Relaxed crystal structures

CsYTe2 (R3m), relaxed in r2SCAN+rVV10:
{"group": "R3m", "cell": {"a": 4.488, "c": 26.81}, "sites": [["Cs", "3a", 0, 0, 0.168], ["Y", "3a", 0, 0, -0.0003], ["Te", "3a", 0, 0, 0.397], ["Te", "3a", 0, 0, 0.6027]]}

CsYTe2 (P3m1), relaxed in r2SCAN+rVV10:
{"group": "P3m1", "cell": {"a": 4.495, "c": 17.795}, "sites": [["Cs", "1c", "2/3", "1/3", 0.2489], ["Cs", "1b", "1/3", "2/3", 0.7509], ["Y", "1a", 0, 0, -0.0005], ["Y", "1b", "1/3", "2/3", 0.4977], ["Te", "1b", "1/3", "2/3", 0.095], ["Te", "1a", 0, 0, 0.4022], ["Te", "1c", "2/3", "1/3", 0.5941], ["Te", "1c", "2/3", "1/3", 0.9038]]}

CsYTe2 (R-3m), relaxed in r2SCAN+rVV10:
{"group": "R-3m", "cell": {"a": 4.491, "c": 53.677}, "sites": [["Cs", "6c", 0, 0, 0.084], ["Y", "3a", 0, 0, 0], ["Y", "3b", 0, 0, 0.5], ["Te", "6c", 0, 0, 0.3653], ["Te", "6c", 0, 0, 0.1984]]}

CsYTe2 (R-3m), relaxed in r2SCAN+rVV10:
{"group": "R-3m", "cell": {"a": 4.495, "c": 80.249}, "sites": [["Cs", "3b", 0, 0, 0.5], ["Cs", "6c", 0, 0, 0.2781], ["Y", "3a", 0, 0, 0], ["Y", "6c", 0, 0, 0.4438], ["Te", "6c", 0, 0, 0.3545], ["Te", "6c", 0, 0, 0.0893], ["Te", "6c", 0, 0, 0.2015]]}
